Relaxed surfaces of CaPd2 (Fd-3m)

Miller indices refer to the conventional cell with roughly a = 7.7 Å. A slab's termination, or an adsorbate's site, needn't be the most stable one. Unless it was free, the lattice is the bulk crystal's, which may come from another functional.

A (111) slab (8 Ca and 16 Pd atoms), relaxed in RPBE:
24
Lattice="5.5371 0 0 0 9.5905 0 0 0 24.062" pbc="T T F"
Pd 1.384 0.689 7.538
Ca 4.153 2.101 8.115
Ca 1.384 7.335 8.239
Pd 1.384 2.402 9.718
Pd 2.779 4.812 9.73
Pd 5.526 4.812 9.73
Pd 4.153 7.173 9.83
Pd 0.003 9.571 9.843
Pd 2.765 9.571 9.843
Ca 4.153 2.403 11.488
Ca 1.384 7.185 11.568
Pd 1.384 3.981 11.967
Pd 4.153 8.806 12.095
Ca 4.153 5.602 12.494
Ca 1.384 0.794 12.574
Pd 2.772 3.216 14.219
Pd 5.534 3.216 14.219
Pd 1.384 5.615 14.232
Pd 4.153 0.795 14.344
Pd 0.011 7.976 14.332
Pd 2.758 7.976 14.332
Ca 4.153 5.452 15.823
Ca 1.384 1.096 15.947
Pd 4.153 2.508 16.524

A (111) slab with N added as an adsorbate (8 Ca, 1 N and 16 Pd atoms), relaxed in RPBE with the first 15 atoms held:
25
Lattice="5.5371 0 0 0 9.5905 0 0 0 24.062" pbc="T T F"
Pd 1.384 0.689 6.288
Ca 4.153 2.101 6.865
Ca 1.384 7.335 6.989
Pd 1.384 2.402 8.468
Pd 2.779 4.812 8.48
Pd 5.526 4.812 8.48
Pd 4.153 7.173 8.58
Pd 0.003 9.571 8.593
Pd 2.765 9.571 8.593
Ca 4.153 2.403 10.238
Ca 1.384 7.185 10.318
Pd 1.384 3.981 10.717
Pd 4.153 8.806 10.845
Ca 4.153 5.602 11.244
Ca 1.384 0.794 11.324
Pd 0 3.225 12.973
Pd 2.788 3.229 12.975
Pd 1.398 5.564 12.997
Pd 4.155 0.818 13.079
Pd 5.516 8.024 13.149
Pd 2.791 8.021 13.166
N 1.372 7.108 14.231
Ca 4.205 5.465 14.637
Ca 1.389 1.124 14.715
Pd 4.162 2.505 15.274

A (111) slab with N added as an adsorbate (8 Ca, 1 N and 16 Pd atoms), relaxed in RPBE with the first 15 atoms held:
25
Lattice="5.5371 0 0 0 9.5905 0 0 0 24.062" pbc="T T F"
Pd 1.384 0.689 6.288
Ca 4.153 2.101 6.865
Ca 1.384 7.335 6.989
Pd 1.384 2.402 8.468
Pd 2.779 4.812 8.48
Pd 5.526 4.812 8.48
Pd 4.153 7.173 8.58
Pd 0.003 9.571 8.593
Pd 2.765 9.571 8.593
Ca 4.153 2.403 10.238
Ca 1.384 7.185 10.318
Pd 1.384 3.981 10.717
Pd 4.153 8.806 10.845
Ca 4.153 5.602 11.244
Ca 1.384 0.794 11.324
Pd 2.791 3.32 12.939
Pd 5.515 3.325 12.942
Pd 1.384 5.649 12.918
Pd 4.159 0.928 13.07
Pd 2.812 8.006 13.103
Pd 5.488 7.995 13.104
N 1.374 9.247 13.542
Ca 4.14 5.563 14.56
Ca 1.385 1.489 14.82
Pd 4.155 2.705 15.272

A (111) slab (16 Ca and 32 Pd atoms), relaxed in r2SCAN:
48
Lattice="5.4221 0 0 0 9.3914 0 0 0 32.7287" pbc="T T F"
Pd 1.356 0.718 7.547
Ca 4.067 2.104 8.053
Ca 1.356 7.184 8.164
Pd 1.356 2.356 9.702
Pd 2.722 4.709 9.705
Pd 5.412 4.709 9.705
Pd 4.067 7.021 9.759
Pd 0.002 9.379 9.776
Pd 2.709 9.379 9.776
Ca 4.067 2.363 11.374
Ca 1.356 7.024 11.428
Pd 1.356 3.91 11.912
Pd 4.067 8.606 11.968
Ca 4.067 5.471 12.45
Ca 1.356 0.788 12.467
Pd 0 3.132 14.134
Pd 2.711 3.132 14.134
Pd 1.356 5.476 14.145
Pd 4.067 0.78 14.165
Pd 0.002 7.821 14.171
Pd 2.709 7.821 14.171
Ca 1.356 0.784 15.799
Ca 4.067 5.476 15.799
Pd 4.067 2.371 16.352
Pd 1.356 7.021 16.376
Ca 1.356 3.915 16.929
Ca 4.067 8.608 16.929
Pd 2.713 1.57 18.558
Pd 5.42 1.57 18.558
Pd 4.067 3.916 18.584
Pd 0 6.26 18.595
Pd 2.712 6.26 18.595
Pd 1.356 8.611 18.564
Ca 1.356 3.92 20.279
Ca 4.067 8.603 20.261
Pd 1.356 0.785 20.76
Pd 4.067 5.482 20.817
Ca 4.067 2.368 21.301
Ca 1.356 7.028 21.354
Pd 2.713 0.013 22.952
Pd 5.42 0.013 22.952
Pd 1.356 2.37 22.97
Pd 0.011 4.682 23.023
Pd 2.701 4.682 23.023
Pd 4.067 7.036 23.027
Ca 4.067 2.208 24.565
Ca 1.356 7.287 24.676
Pd 4.067 8.673 25.182

A (111) slab (8 Ca and 16 Pd atoms), relaxed in r2SCAN with the first 12 atoms held:
24
Lattice="5.4221 0 0 -2.7111 4.6957 0 0 0 32.1753" pbc="T T F"
Pd -1.356 3.913 11.937
Ca 4.067 0.783 12.491
Pd 1.356 0.783 14.151
Pd 0 3.13 14.151
Pd 2.711 3.13 14.151
Ca 4.067 0.783 15.811
Pd 1.356 2.348 16.364
Ca -1.356 3.913 16.918
Pd 0 1.565 18.578
Pd 2.711 1.565 18.578
Pd 1.356 3.913 18.578
Ca -1.356 3.913 20.238
Pd 4.067 0.783 7.566
Ca 1.356 2.348 8.004
Pd 0 0 9.745
Pd 2.711 0 9.745
Pd -1.356 2.348 9.745
Ca 1.356 2.348 11.361
Pd 4.067 0.783 20.802
Ca 1.356 2.348 21.263
Pd -1.356 2.36 23.006
Pd -2.701 4.69 23.006
Pd -0.01 4.69 23.006
Ca 1.356 2.348 24.467

A (100) slab (16 Ca and 32 Pd atoms), relaxed in r2SCAN:
48
Lattice="7.6681 0 0 0 7.6681 0 0 0 30.3562" pbc="T T F"
Ca 4.793 2.876 7.769
Pd 5.564 0.125 8.554
Pd 7.543 2.104 8.554
Pd 2.042 3.647 8.554
Pd 4.021 5.626 8.554
Ca 2.537 0.62 9.118
Ca 7.048 5.131 9.118
Pd 7.629 0.039 10.385
Pd 1.956 5.712 10.385
Pd 5.734 1.934 10.507
Pd 3.851 3.817 10.507
Ca 0.959 2.876 11.262
Ca 4.793 6.71 11.262
Pd 0.001 5.752 12.279
Pd 1.916 7.667 12.279
Pd 3.819 1.902 12.36
Pd 5.766 3.849 12.36
Ca 6.712 0.956 13.253
Ca 2.873 4.795 13.253
Pd 1.888 1.894 14.223
Pd 0.029 3.857 14.223
Pd 5.774 5.78 14.223
Pd 3.811 7.639 14.223
Ca 4.793 2.876 15.169
Ca 0.959 6.71 15.187
Pd 5.722 0.023 16.134
Pd 7.645 1.946 16.134
Pd 1.94 3.805 16.134
Pd 3.863 5.728 16.134
Ca 2.878 0.961 17.103
Ca 6.707 4.79 17.103
Pd 7.653 0.015 17.996
Pd 1.932 5.736 17.996
Pd 5.75 1.918 18.077
Pd 3.835 3.833 18.077
Ca 0.959 2.876 19.094
Ca 4.793 6.71 19.094
Pd 0.017 5.768 19.849
Pd 1.9 7.651 19.849
Pd 3.795 1.878 19.971
Pd 5.79 3.873 19.971
Ca 6.371 1.297 21.238
Ca 3.214 4.454 21.238
Pd 1.73 1.792 21.802
Pd 0.187 3.959 21.802
Pd 5.876 5.938 21.802
Pd 3.709 7.481 21.802
Ca 0.959 6.71 22.587

A (311) slab (20 Ca and 40 Pd atoms), relaxed in r2SCAN:
60
Lattice="9.3914 0 0 3.1305 10.3826 0 0 0 26.5801" pbc="T T F"
Pd 3.925 5.912 7.762
Ca 7.213 2.128 8.385
Ca 8.752 7.194 8.359
Pd 4.541 0.078 8.685
Pd 6.243 5.166 8.698
Pd 0.016 0.036 8.793
Pd 0.814 2.538 8.8
Ca 3.761 3.116 8.773
Pd 10.955 5.204 8.786
Pd 11.695 7.778 8.783
Ca 5.302 8.32 8.771
Pd 8.606 4.459 9.838
Pd 10.11 9.705 9.767
Ca 2.348 0.709 10.707
Ca 3.936 5.897 10.678
Pd 7.801 8.961 10.913
Pd 5.464 1.193 10.952
Pd 1.553 3.773 11.037
Pd 6.271 3.756 10.985
Pd 7.063 6.372 10.956
Pd 3.058 8.995 11.031
Ca 8.629 1.642 11.318
Ca 10.191 6.838 11.295
Pd 3.922 3.065 12.131
Pd 5.463 8.263 12.068
Ca 8.595 4.485 13.008
Ca 10.151 9.681 12.989
Pd 6.269 2.327 13.306
Pd 1.569 2.36 13.303
Pd 2.348 4.955 13.29
Pd 3.127 7.551 13.277
Pd 7.818 7.584 13.274
Pd 3.913 10.147 13.29
Ca 3.936 0.23 13.591
Ca 5.492 5.425 13.572
Pd 10.165 6.846 14.449
Pd 8.624 1.647 14.512
Ca 3.896 3.073 15.285
Ca 5.458 8.269 15.262
Pd 1.637 0.916 15.549
Pd 3.143 6.138 15.543
Pd 7.024 3.538 15.624
Pd 7.816 6.155 15.595
Pd 8.623 8.718 15.628
Pd 6.286 0.95 15.667
Ca 10.151 4.014 15.902
Ca 11.739 9.202 15.874
Pd 5.481 5.451 16.742
Pd 3.977 0.206 16.813
Ca 8.785 1.591 17.809
Pd 2.392 2.133 17.797
Pd 3.132 4.707 17.794
Ca 10.326 6.795 17.807
Pd 3.882 7.373 17.78
Pd 4.679 9.875 17.787
Pd 7.844 4.745 17.882
Pd 9.546 9.833 17.895
Ca 5.336 2.717 18.221
Ca 6.874 7.783 18.195
Pd 10.162 3.998 18.818

A (331) slab (24 Ca and 48 Pd atoms), relaxed in r2SCAN:
72
Lattice="10.8443 0 0 2.7111 11.8173 0 0 0 25.5751" pbc="T T F"
Pd 4.064 6.474 7.757
Ca 4.058 11.6 7.942
Ca 9.501 11.628 7.946
Pd 1.336 2.965 8.409
Pd 6.799 2.961 8.424
Pd 2.712 8.777 8.571
Pd 5.422 8.776 8.566
Pd 8.148 8.825 8.625
Pd 10.832 8.826 8.633
Ca 1.39 6.028 8.899
Ca 6.743 6.027 8.895
Ca 4.068 3.824 9.196
Ca 9.488 3.787 9.35
Pd 6.747 10.939 9.31
Pd 12.233 10.943 9.324
Pd 9.485 6.992 10.004
Pd 2.701 1.272 10.153
Pd 5.432 1.252 10.159
Pd 8.121 1.253 10.186
Pd 10.861 1.272 10.179
Pd 4.071 7.186 10.276
Ca 4.07 10.232 10.911
Ca 9.487 10.26 10.895
Pd 6.753 3.439 11.012
Pd 1.381 3.46 10.997
Ca 6.785 8.402 11.26
Ca 12.194 8.405 11.263
Pd 8.134 5.568 11.84
Pd 10.843 5.577 11.838
Pd 2.708 5.611 11.924
Pd 5.429 5.605 11.925
Pd 6.762 11.547 11.934
Pd 12.217 11.542 11.949
Ca 4.074 2.824 12.504
Ca 9.481 2.793 12.564
Pd 9.484 7.759 12.674
Pd 4.071 7.79 12.901
Ca 1.364 0.939 13.011
Ca 6.77 0.908 13.071
Pd 1.338 4.007 13.626
Pd 6.794 4.002 13.641
Pd 8.127 9.945 13.65
Pd 10.847 9.938 13.651
Pd 2.713 9.972 13.737
Pd 5.421 9.981 13.735
Ca 6.771 7.147 14.315
Ca 12.206 7.144 14.312
Pd 4.091 0.293 14.563
Pd 9.464 0.272 14.578
Ca 4.068 5.289 14.68
Ca 9.486 5.317 14.664
Pd 9.484 8.363 15.299
Pd 2.723 2.479 15.389
Pd 5.412 2.48 15.416
Pd 8.144 2.46 15.422
Pd 10.827 2.46 15.396
Pd 4.07 8.558 15.571
Ca 4.068 11.762 16.225
Pd 1.323 4.606 16.251
Pd 6.809 4.61 16.265
Ca 9.488 11.725 16.379
Ca 6.812 9.522 16.68
Ca 12.165 9.521 16.676
Pd 2.724 6.723 16.942
Pd 5.408 6.724 16.95
Pd 8.133 6.773 17.009
Pd 10.843 6.772 17.004
Pd 4.045 0.77 17.151
Pd 9.509 0.767 17.166
Ca 4.054 3.921 17.629
Ca 9.498 3.949 17.633
Pd 9.491 9.075 17.818

A (211) slab (14 Ca and 28 Pd atoms), relaxed in r2SCAN with the first 14 atoms held:
42
Lattice="5.4221 0 0 0 13.2815 0 0 0 25.9767" pbc="T T F"
Pd 0 4.427 11.423
Pd 2.711 4.427 11.423
Pd 1.356 2.214 12.206
Ca 1.356 7.194 12.206
Pd 4.067 8.854 12.206
Ca 1.356 10.515 12.206
Pd 0 0 12.988
Pd 2.711 0 12.988
Ca 4.067 2.767 13.771
Pd 1.356 4.427 13.771
Ca 4.067 6.087 13.771
Pd 4.067 11.068 13.771
Pd 0 8.854 14.554
Pd 2.711 8.854 14.554
Ca 4.067 10.502 7.743
Pd 4.067 2.11 7.779
Pd 2.738 13.142 8.392
Pd 5.395 13.142 8.392
Ca 1.356 2.583 8.822
Ca 1.356 6.219 9.05
Pd 4.067 4.384 9.089
Pd 1.356 10.982 9.127
Pd 0.006 8.834 9.874
Pd 2.705 8.834 9.874
Ca 4.067 1.688 10.63
Pd 4.067 6.628 10.614
Ca 4.067 11.669 10.731
Pd 1.356 13.246 10.674
Pd 4.067 0.017 15.285
Ca 1.356 1.63 15.31
Ca 1.356 11.63 15.321
Pd 1.356 6.663 15.377
Pd 2.715 4.404 16.078
Pd 5.419 4.404 16.078
Pd 4.067 2.195 16.878
Pd 1.356 9.019 16.864
Ca 4.067 6.971 17.019
Ca 4.067 10.644 17.043
Pd 0.041 13.265 17.544
Pd 2.67 13.265 17.544
Ca 1.356 2.99 18.353
Pd 4.067 4.39 18.437

A (210) slab (12 Ca and 24 Pd atoms), relaxed in r2SCAN with the first 14 atoms held:
36
Lattice="7.6681 0 0 -3.834 8.5732 0 0 0 25.3078" pbc="T T F"
Pd 5.751 3.429 10.939
Pd 3.834 7.716 10.939
Ca -0.959 6.43 11.368
Pd 1.917 0.857 11.797
Pd 3.834 5.144 11.797
Ca 0.959 3.858 12.225
Pd 3.834 2.572 12.654
Pd 1.917 6.859 12.654
Ca 6.71 1.286 13.083
Pd 3.834 0 13.511
Pd -1.917 4.287 13.511
Ca -2.876 7.287 13.94
Pd 1.917 1.715 14.369
Pd 0 6.001 14.369
Pd 2.153 5.368 7.636
Ca 2.887 8.258 8.038
Pd 5.574 2.456 8.488
Pd 0.09 6.974 8.515
Ca 4.929 5.452 8.702
Ca 2.605 2.875 9.244
Pd -0.012 4.324 9.232
Pd -1.916 8.474 9.255
Pd -0.023 1.707 10.083
Pd 1.945 5.989 10.15
Ca 4.72 0.483 10.569
Ca 2.935 4.653 14.752
Pd 0.013 3.417 15.195
Pd 1.748 7.773 15.339
Ca 5.014 2.237 15.938
Pd -0.021 0.809 15.979
Pd -1.858 5.235 16.106
Ca -1.176 8.209 16.557
Pd 3.768 6.819 16.699
Pd 1.989 2.51 16.859
Ca 0.932 5.231 17.298
Pd 3.747 4.325 17.57

A (210) slab (24 Ca and 48 Pd atoms), relaxed in r2SCAN:
72
Lattice="9.3914 0 0 3.1305 13.9999 0 0 0 25.3078" pbc="T T F"
Pd 9.295 0.022 7.719
Pd 1.705 7.3 7.68
Ca 7.331 2.186 8.011
Ca 4.05 9.162 8.056
Pd 0.893 2.337 8.521
Pd 7.07 9.203 8.524
Pd 4.012 6.118 8.57
Pd 10.176 12.97 8.634
Ca 3.755 2.966 8.818
Ca 10.046 9.806 8.783
Ca 8.534 6.609 9.026
Pd 6.181 4.821 9.188
Pd 1.619 4.955 9.236
Pd 3.07 11.765 9.211
Ca 5.499 13.65 9.221
Pd 7.865 11.824 9.323
Pd 5.289 0.429 9.915
Pd 8.631 3.829 10.071
Pd 5.495 10.745 10.105
Pd 2.335 7.392 10.222
Ca 8.733 0.663 10.546
Ca 5.591 7.653 10.617
Pd 6.266 2.759 10.851
Pd 1.586 2.906 11.018
Pd 7.835 9.742 11.016
Pd 3.14 9.788 11.022
Ca 3.878 4.971 11.437
Ca 10.176 11.893 11.371
Pd 7.028 5.213 11.735
Pd 3.973 12.243 11.738
Pd 3.9 1.808 11.758
Pd 10.172 8.776 11.888
Ca 10.079 5.664 12.125
Ca 7.012 12.622 12.127
Pd 6.236 0.673 12.525
Pd 1.576 0.732 12.602
Pd 7.816 7.668 12.706
Pd 3.155 7.727 12.783
Ca 8.704 2.736 13.183
Ca 5.51 9.778 13.181
Pd 11.742 13.624 13.42
Pd 2.364 3.187 13.573
Pd 5.491 6.592 13.55
Pd 8.549 10.156 13.57
Ca 5.513 3.429 13.871
Ca 11.737 10.507 13.937
Pd 7.805 5.494 14.29
Pd 9.382 12.612 14.286
Pd 4.687 12.658 14.292
Pd 3.125 5.641 14.457
Ca 3.801 0.747 14.691
Ca 10.05 7.737 14.762
Pd 7.057 1.008 15.086
Pd 10.151 4.571 15.237
Pd 7.027 11.655 15.203
Pd 4.103 7.971 15.393
Pd 4.657 10.576 15.984
Pd 7.772 3.445 16.072
Pd 3.21 3.579 16.12
Ca 7.023 8.75 16.086
Pd 9.452 10.635 16.097
Ca 0.857 1.791 16.282
Ca 5.636 5.434 16.489
Ca 11.867 12.594 16.525
Pd 5.379 2.282 16.738
Pd 2.346 9.43 16.673
Pd 8.498 6.063 16.787
Pd 5.452 13.197 16.783
Ca 2.061 6.214 17.297
Ca 8.472 13.238 17.252
Pd 7.686 1.1 17.628
Pd 9.487 8.378 17.588
